Relaxed surfaces of NiMgTi3HfO10 (P2/m)

Miller indices refer to the conventional cell with roughly a = 10.1 Å, b = 3.8 Å, c = 9.7 Å, beta = 90.2°. A slab's termination, or an adsorbate's site, needn't be the most stable one. Unless it was free, the lattice is the bulk crystal's, which may come from another functional.

A (011) slab with OH added as an adsorbate (1 H, 6 Hf, 6 Mg, 6 Ni, 61 O and 18 Ti atoms, net moment 1 μB), relaxed in r2SCAN with the first 48 atoms held:
98
Lattice="10.0594 0 0 -0.1453 10.503 0 0 0 24.4195" pbc="T T F"
O 5.384 3.985 6.244
O 2.213 8.31 6.261
O 9.521 4.07 6.421
O 9.374 9.338 6.445
O 5.551 9.504 6.353
O 2.453 3.247 6.637
Ni 7.664 3.052 6.826
O 6.05 7.036 6.792
Hf 4.149 8.008 6.834
Mg 7.453 8.437 6.78
O 8.989 1.699 7.035
O 6.211 1.825 7.141
Ti 0.708 2.737 7.141
Ti 4.247 2.736 7.058
O 8.84 6.955 7.066
Ti 0.601 7.969 7.084
O 3.938 0.948 7.523
O 3.801 6.214 7.615
Ti 5.751 0.222 7.738
O 1.124 0.99 7.672
Hf 5.651 5.331 7.697
O 1.034 6.222 7.676
Ti 9.445 0.104 7.784
Ti 9.395 5.388 7.759
O 7.568 4.505 8.139
Mg 2.455 4.935 8.211
O 7.446 9.937 8.186
Ni 2.375 10.322 8.227
O 4.003 9.03 8.482
O 0.731 3.734 8.649
O 4.251 3.71 8.593
O 0.717 9 8.59
O 9.502 0.346 9.838
O 5.626 0.452 9.784
O 5.647 5.542 9.786
O 9.405 5.631 9.798
Ni 7.551 4.48 10.176
Mg 7.48 9.806 10.193
O 2.298 10.22 10.217
O 2.5 4.79 10.282
Hf 4.209 9.329 10.508
Ti 0.663 4.033 10.608
Ti 4.313 4.012 10.596
O 6.097 8.493 10.615
Ti 0.562 9.31 10.603
O 6.156 3.184 10.699
O 8.937 3.161 10.668
O 8.855 8.398 10.696
O 3.899 2.387 11.229
Ti 9.39 1.529 11.316
Ti 5.747 1.557 11.32
O 1.117 2.41 11.259
Ti 9.348 6.755 11.317
O 1.047 7.669 11.259
O 3.837 7.594 11.357
Hf 5.732 6.742 11.451
O 7.553 0.77 11.632
O 7.613 5.789 11.703
Mg 2.448 6.269 11.717
Ni 2.49 1.094 11.752
O 4.412 0.04 12.121
O 4.45 5.136 12.11
O 0.555 5.223 12.075
O 0.512 10.445 12.11
O 9.292 1.837 13.268
O 5.821 1.868 13.315
O 9.057 6.982 13.308
O 6.028 6.938 13.517
Mg 7.581 0.603 13.708
O 2.485 6.111 13.708
O 2.438 1.086 13.785
Ni 7.54 5.761 13.759
Ti 0.635 5.42 14.101
Ti 4.382 5.478 14.143
O 8.864 9.801 14.129
Ti 0.64 0.179 14.185
Hf 4.392 0.213 14.183
O 8.894 4.617 14.251
O 6.221 4.654 14.385
O 6.089 9.907 14.422
O 3.959 3.839 14.73
Ti 5.79 2.838 14.842
Ti 9.327 2.789 14.794
O 1.07 3.804 14.814
Ti 9.284 8.093 14.802
O 3.775 9.004 14.943
O 1.03 9.143 14.925
Ni 2.568 2.571 15.051
Mg 2.417 7.621 15.12
O 7.571 2.34 15.291
O 0.55 6.709 15.397
Hf 5.713 8.176 15.408
O 0.384 1.453 15.529
O 4.543 1.656 15.608
O 4.321 6.59 15.554
O 7.769 7.697 15.614
O 5.646 8.681 17.273
H 6.246 8.736 18.013

A (011) slab with OH added as an adsorbate (1 H, 6 Hf, 6 Mg, 6 Ni, 61 O and 18 Ti atoms, net moment 1 μB), relaxed in r2SCAN with the first 48 atoms held:
98
Lattice="10.0594 0 0 -0.1453 10.503 0 0 0 24.4195" pbc="T T F"
O 5.384 3.985 6.244
O 2.213 8.31 6.261
O 9.521 4.07 6.421
O 9.374 9.338 6.445
O 5.551 9.504 6.353
O 2.453 3.247 6.637
Ni 7.664 3.052 6.826
O 6.05 7.036 6.792
Hf 4.149 8.008 6.834
Mg 7.453 8.437 6.78
O 8.989 1.699 7.035
O 6.211 1.825 7.141
Ti 0.708 2.737 7.141
Ti 4.247 2.736 7.058
O 8.84 6.955 7.066
Ti 0.601 7.969 7.084
O 3.938 0.948 7.523
O 3.801 6.214 7.615
Ti 5.751 0.222 7.738
O 1.124 0.99 7.672
Hf 5.651 5.331 7.697
O 1.034 6.222 7.676
Ti 9.445 0.104 7.784
Ti 9.395 5.388 7.759
O 7.568 4.505 8.139
Mg 2.455 4.935 8.211
O 7.446 9.937 8.186
Ni 2.375 10.322 8.227
O 4.003 9.03 8.482
O 0.731 3.734 8.649
O 4.251 3.71 8.593
O 0.717 9 8.59
O 9.502 0.346 9.838
O 5.626 0.452 9.784
O 5.647 5.542 9.786
O 9.405 5.631 9.798
Ni 7.551 4.48 10.176
Mg 7.48 9.806 10.193
O 2.298 10.22 10.217
O 2.5 4.79 10.282
Hf 4.209 9.329 10.508
Ti 0.663 4.033 10.608
Ti 4.313 4.012 10.596
O 6.097 8.493 10.615
Ti 0.562 9.31 10.603
O 6.156 3.184 10.699
O 8.937 3.161 10.668
O 8.855 8.398 10.696
O 3.902 2.381 11.219
O 1.061 7.672 11.22
Ti 9.397 1.539 11.305
Ti 5.747 1.556 11.322
O 1.128 2.405 11.255
Ti 9.352 6.755 11.315
O 3.817 7.572 11.301
Hf 5.703 6.741 11.416
O 7.557 0.767 11.62
O 7.62 5.85 11.703
Mg 2.435 6.261 11.728
Ni 2.518 1.089 11.77
O 4.432 5.104 12.142
O 0.555 5.222 12.072
O 0.555 10.441 12.134
O 4.367 0.021 12.152
O 9.306 1.819 13.232
O 5.822 1.835 13.303
O 9.222 7.056 13.335
O 5.924 7.036 13.429
Mg 7.602 0.598 13.68
Ni 7.533 5.752 13.696
O 2.452 6.109 13.734
O 2.51 1.091 13.896
Ti 0.607 5.479 14.129
Ti 0.649 0.148 14.152
O 8.936 4.584 14.227
Ti 4.296 5.276 14.192
O 6.115 9.805 14.25
O 8.875 9.815 14.216
Hf 4.437 0.23 14.258
O 6.115 4.634 14.414
Ti 9.334 2.822 14.74
Ti 5.851 2.811 14.84
O 3.856 3.647 14.758
Ti 9.312 8.085 14.845
O 1.058 3.848 14.859
O 1.072 9.094 14.854
Hf 5.759 8.035 15.083
Ni 2.276 2.494 15.24
Mg 2.474 7.614 15.153
O 3.876 9.026 15.154
O 7.629 2.316 15.257
O 0.426 1.458 15.466
O 4.342 6.535 15.547
O 0.539 6.718 15.484
O 4.932 1.501 15.724
O 7.699 7.741 15.657
O 2.59 2.252 16.977
H 3.549 2.331 17.1

A (011) slab with OH added as an adsorbate (1 H, 6 Hf, 6 Mg, 6 Ni, 61 O and 18 Ti atoms, net moment 1 μB), relaxed in r2SCAN with the first 48 atoms held:
98
Lattice="10.0594 0 0 -0.1453 10.503 0 0 0 24.4195" pbc="T T F"
O 5.384 3.985 6.244
O 2.213 8.31 6.261
O 9.521 4.07 6.421
O 9.374 9.338 6.445
O 5.551 9.504 6.353
O 2.453 3.247 6.637
Ni 7.664 3.052 6.826
O 6.05 7.036 6.792
Hf 4.149 8.008 6.834
Mg 7.453 8.437 6.78
O 8.989 1.699 7.035
O 6.211 1.825 7.141
Ti 0.708 2.737 7.141
Ti 4.247 2.736 7.058
O 8.84 6.955 7.066
Ti 0.601 7.969 7.084
O 3.938 0.948 7.523
O 3.801 6.214 7.615
Ti 5.751 0.222 7.738
O 1.124 0.99 7.672
Hf 5.651 5.331 7.697
O 1.034 6.222 7.676
Ti 9.445 0.104 7.784
Ti 9.395 5.388 7.759
O 7.568 4.505 8.139
Mg 2.455 4.935 8.211
O 7.446 9.937 8.186
Ni 2.375 10.322 8.227
O 4.003 9.03 8.482
O 0.731 3.734 8.649
O 4.251 3.71 8.593
O 0.717 9 8.59
O 9.502 0.346 9.838
O 5.626 0.452 9.784
O 5.647 5.542 9.786
O 9.405 5.631 9.798
Ni 7.551 4.48 10.176
Mg 7.48 9.806 10.193
O 2.298 10.22 10.217
O 2.5 4.79 10.282
Hf 4.209 9.329 10.508
Ti 0.663 4.033 10.608
Ti 4.313 4.012 10.596
O 6.097 8.493 10.615
Ti 0.562 9.31 10.603
O 6.156 3.184 10.699
O 8.937 3.161 10.668
O 8.855 8.398 10.696
O 3.892 2.395 11.208
Ti 5.758 1.55 11.318
O 1.138 2.425 11.257
Ti 9.353 6.756 11.304
O 1.044 7.662 11.261
Ti 9.406 1.553 11.407
Hf 5.721 6.737 11.407
O 3.839 7.587 11.361
O 7.53 0.784 11.639
Ni 2.51 1.092 11.737
O 7.616 5.793 11.692
Mg 2.441 6.269 11.722
O 4.391 0.024 12.123
O 4.45 5.131 12.144
O 0.561 5.253 12.07
O 0.553 10.423 12.111
O 9.377 1.75 13.292
O 5.732 1.866 13.3
O 6.122 7.002 13.438
O 9.043 6.982 13.36
Mg 7.625 0.669 13.705
Ni 7.544 5.712 13.718
O 2.482 6.13 13.73
O 2.485 1.067 13.78
Ti 0.605 0.236 14.113
Ti 0.561 5.455 14.07
Hf 4.39 0.229 14.202
O 8.871 4.57 14.163
Ti 4.282 5.351 14.161
O 8.848 9.808 14.191
O 6.106 9.855 14.242
O 6.185 4.635 14.344
Ti 5.812 2.796 14.843
O 3.864 3.763 14.809
O 1.051 3.876 14.764
Ti 9.294 8.12 14.845
O 1.015 9.122 14.828
Ni 2.367 2.535 15.052
Mg 2.418 7.667 15.088
Hf 5.811 8.085 15.072
O 3.875 9.016 15.104
O 7.544 2.209 15.191
Ti 9.324 2.894 15.165
O 0.525 6.722 15.426
O 0.558 1.485 15.508
O 4.434 6.573 15.513
O 4.698 1.568 15.665
O 7.71 7.851 15.745
O 9.225 3.589 16.835
H 9.757 4.312 17.176

A (011) slab (6 Hf, 6 Mg, 6 Ni, 60 O and 18 Ti atoms), relaxed in r2SCAN with the first 48 atoms held:
96
Lattice="10.0594 0 0 -0.1453 10.503 0 0 0 24.4195" pbc="T T F"
O 5.384 3.985 6.244
O 2.213 8.31 6.261
O 9.521 4.07 6.421
O 9.374 9.338 6.445
O 5.551 9.504 6.353
O 2.453 3.247 6.637
Ni 7.664 3.052 6.826
O 6.05 7.036 6.792
Hf 4.149 8.008 6.834
Mg 7.453 8.437 6.78
O 8.989 1.699 7.035
O 6.211 1.825 7.141
Ti 0.708 2.737 7.141
Ti 4.247 2.736 7.058
O 8.84 6.955 7.066
Ti 0.601 7.969 7.084
O 3.938 0.948 7.523
O 3.801 6.214 7.615
Ti 5.751 0.222 7.738
O 1.124 0.99 7.672
Hf 5.651 5.331 7.697
O 1.034 6.222 7.676
Ti 9.445 0.104 7.784
Ti 9.395 5.388 7.759
O 7.568 4.505 8.139
Mg 2.455 4.935 8.211
O 7.446 9.937 8.186
Ni 2.375 10.322 8.227
O 4.003 9.03 8.482
O 0.731 3.734 8.649
O 4.251 3.71 8.593
O 0.717 9 8.59
O 9.502 0.346 9.838
O 5.626 0.452 9.784
O 5.647 5.542 9.786
O 9.405 5.631 9.798
Ni 7.551 4.48 10.176
Mg 7.48 9.806 10.193
O 2.298 10.22 10.217
O 2.5 4.79 10.282
Hf 4.209 9.329 10.508
Ti 0.663 4.033 10.608
Ti 4.313 4.012 10.596
O 6.097 8.493 10.615
Ti 0.562 9.31 10.603
O 6.156 3.184 10.699
O 8.937 3.161 10.668
O 8.855 8.398 10.696
O 3.904 2.382 11.222
O 1.06 7.671 11.226
Ti 9.398 1.533 11.313
Ti 5.747 1.554 11.325
O 1.123 2.405 11.253
Ti 9.354 6.759 11.318
O 3.818 7.576 11.306
Hf 5.706 6.74 11.413
O 7.56 0.776 11.64
Ni 2.509 1.087 11.746
O 7.617 5.848 11.705
Mg 2.436 6.263 11.729
O 4.413 0.024 12.136
O 4.434 5.114 12.136
O 0.558 5.219 12.083
O 0.511 10.439 12.124
O 9.33 1.831 13.273
O 5.81 1.857 13.328
O 9.196 7.069 13.332
O 5.91 7.038 13.44
Mg 7.605 0.631 13.709
Ni 7.54 5.747 13.695
O 2.469 6.132 13.735
O 2.493 1.062 13.782
Ti 0.616 5.461 14.138
Ti 0.665 0.179 14.162
Hf 4.409 0.234 14.224
O 8.936 4.575 14.25
Ti 4.311 5.344 14.183
O 8.881 9.847 14.246
O 6.114 9.855 14.305
O 6.123 4.619 14.4
Ti 9.353 2.829 14.781
O 3.851 3.74 14.777
Ti 9.314 8.1 14.837
Ti 5.814 2.83 14.863
O 1.071 3.867 14.888
O 1.074 9.114 14.854
Ni 2.398 2.514 15.095
Mg 2.461 7.632 15.14
Hf 5.767 8.061 15.087
O 3.866 9.033 15.131
O 7.607 2.319 15.284
O 0.539 1.495 15.5
O 0.541 6.731 15.477
O 4.364 6.565 15.568
O 4.677 1.582 15.677
O 7.702 7.761 15.662

A (011) slab (6 Hf, 6 Mg, 6 Ni, 60 O and 18 Ti atoms), relaxed in HSE06+D4 with the first 48 atoms held:
96
Lattice="10.0594 0 0 -0.1453 10.503 0 0 0 24.4195" pbc="T T F"
O 5.384 3.985 6.244
O 2.213 8.31 6.261
O 9.521 4.07 6.421
O 9.374 9.338 6.445
O 5.551 9.504 6.353
O 2.453 3.247 6.637
Ni 7.664 3.052 6.826
O 6.05 7.036 6.792
Hf 4.149 8.008 6.834
Mg 7.453 8.437 6.78
O 8.989 1.699 7.035
O 6.211 1.825 7.141
Ti 0.708 2.737 7.141
Ti 4.247 2.736 7.058
O 8.84 6.955 7.066
Ti 0.601 7.969 7.084
O 3.938 0.948 7.523
O 3.801 6.214 7.615
Ti 5.751 0.222 7.738
O 1.124 0.99 7.672
Hf 5.651 5.331 7.697
O 1.034 6.222 7.676
Ti 9.445 0.104 7.784
Ti 9.395 5.388 7.759
O 7.568 4.505 8.139
Mg 2.455 4.935 8.211
O 7.446 9.937 8.186
Ni 2.375 10.322 8.227
O 4.003 9.03 8.482
O 0.731 3.734 8.649
O 4.251 3.71 8.593
O 0.717 9 8.59
O 9.502 0.346 9.838
O 5.626 0.452 9.784
O 5.647 5.542 9.786
O 9.405 5.631 9.798
Ni 7.551 4.48 10.176
Mg 7.48 9.806 10.193
O 2.298 10.22 10.217
O 2.5 4.79 10.282
Hf 4.209 9.329 10.508
Ti 0.663 4.033 10.608
Ti 4.313 4.012 10.596
O 6.097 8.493 10.615
Ti 0.562 9.31 10.603
O 6.156 3.184 10.699
O 8.937 3.161 10.668
O 8.855 8.398 10.696
O 1.107 2.416 11.241
O 3.918 2.394 11.205
O 1.052 7.681 11.202
Ti 9.389 1.544 11.289
Ti 5.752 1.563 11.306
Ti 9.347 6.767 11.295
O 3.817 7.578 11.3
Hf 5.703 6.743 11.396
O 7.56 0.786 11.605
Ni 2.511 1.096 11.726
O 7.62 5.881 11.678
Mg 2.426 6.277 11.697
O 4.431 0.038 12.113
O 4.44 5.105 12.117
O 0.557 5.224 12.052
O 0.504 10.437 12.105
O 9.317 1.827 13.222
O 5.824 1.85 13.287
O 9.229 7.068 13.289
O 5.899 7.023 13.415
Mg 7.611 0.604 13.664
Ni 7.532 5.736 13.66
O 2.462 6.111 13.695
O 2.503 1.03 13.772
Ti 0.663 0.163 14.116
Ti 4.306 5.324 14.146
Ti 0.607 5.465 14.091
Hf 4.429 0.231 14.194
O 8.944 4.569 14.185
O 8.891 9.836 14.201
O 6.121 9.835 14.262
O 6.108 4.612 14.374
Ti 9.348 2.83 14.714
O 3.857 3.721 14.714
Ti 5.83 2.824 14.812
O 1.045 3.874 14.835
Ti 9.319 8.096 14.782
O 1.068 9.107 14.799
Ni 2.367 2.524 15.023
Mg 2.462 7.629 15.072
Hf 5.761 8.049 15.052
O 3.872 9.021 15.08
O 7.62 2.337 15.224
O 0.516 1.496 15.423
O 0.538 6.729 15.415
O 4.352 6.548 15.512
O 4.749 1.576 15.636
O 7.715 7.74 15.584

A (011) slab with OH added as an adsorbate (1 H, 6 Hf, 6 Mg, 6 Ni, 61 O and 18 Ti atoms, net moment 1 μB), relaxed in HSE06+D4 with the first 48 atoms held:
98
Lattice="10.0594 0 0 -0.1453 10.503 0 0 0 24.4195" pbc="T T F"
O 5.384 3.985 6.244
O 2.213 8.31 6.261
O 9.521 4.07 6.421
O 9.374 9.338 6.445
O 5.551 9.504 6.353
O 2.453 3.247 6.637
Ni 7.664 3.052 6.826
O 6.05 7.036 6.792
Hf 4.149 8.008 6.834
Mg 7.453 8.437 6.78
O 8.989 1.699 7.035
O 6.211 1.825 7.141
Ti 0.708 2.737 7.141
Ti 4.247 2.736 7.058
O 8.84 6.955 7.066
Ti 0.601 7.969 7.084
O 3.938 0.948 7.523
O 3.801 6.214 7.615
Ti 5.751 0.222 7.738
O 1.124 0.99 7.672
Hf 5.651 5.331 7.697
O 1.034 6.222 7.676
Ti 9.445 0.104 7.784
Ti 9.395 5.388 7.759
O 7.568 4.505 8.139
Mg 2.455 4.935 8.211
O 7.446 9.937 8.186
Ni 2.375 10.322 8.227
O 4.003 9.03 8.482
O 0.731 3.734 8.649
O 4.251 3.71 8.593
O 0.717 9 8.59
O 9.502 0.346 9.838
O 5.626 0.452 9.784
O 5.647 5.542 9.786
O 9.405 5.631 9.798
Ni 7.551 4.48 10.176
Mg 7.48 9.806 10.193
O 2.298 10.22 10.217
O 2.5 4.79 10.282
Hf 4.209 9.329 10.508
Ti 0.663 4.033 10.608
Ti 4.313 4.012 10.596
O 6.097 8.493 10.615
Ti 0.562 9.31 10.603
O 6.156 3.184 10.699
O 8.937 3.161 10.668
O 8.855 8.398 10.696
O 1.101 2.424 11.247
O 3.914 2.402 11.214
O 1.037 7.68 11.241
Ti 9.382 1.542 11.29
Ti 5.753 1.565 11.299
Ti 9.34 6.762 11.293
Hf 5.731 6.743 11.431
O 3.84 7.595 11.352
O 7.554 0.781 11.599
Ni 2.496 1.102 11.729
O 7.617 5.819 11.692
Mg 2.44 6.285 11.684
O 0.548 5.233 12.044
O 4.43 0.056 12.1
O 4.456 5.131 12.095
O 0.507 10.445 12.094
O 9.282 1.84 13.218
O 5.836 1.865 13.277
O 9.08 6.982 13.278
O 6.038 6.921 13.49
Mg 7.587 0.582 13.662
Ni 7.531 5.761 13.723
O 2.474 6.091 13.667
O 2.457 1.071 13.773
Ti 0.611 5.447 14.047
Ti 0.647 0.171 14.131
Ti 4.372 5.445 14.103
O 8.877 9.808 14.103
Hf 4.415 0.215 14.156
O 8.882 4.623 14.193
O 6.218 4.654 14.343
O 6.101 9.882 14.363
Ti 9.323 2.796 14.726
O 3.966 3.808 14.671
Ti 5.808 2.83 14.793
O 1.029 3.831 14.75
Ti 9.287 8.1 14.755
O 3.789 8.996 14.892
O 1.035 9.146 14.853
Ni 2.506 2.597 14.981
Mg 2.425 7.623 15.045
O 7.587 2.357 15.233
O 0.551 6.724 15.336
O 0.387 1.475 15.448
Hf 5.712 8.16 15.352
O 4.316 6.571 15.485
O 7.783 7.688 15.546
O 4.644 1.644 15.578
O 5.653 8.645 17.222
H 6.251 8.72 17.959
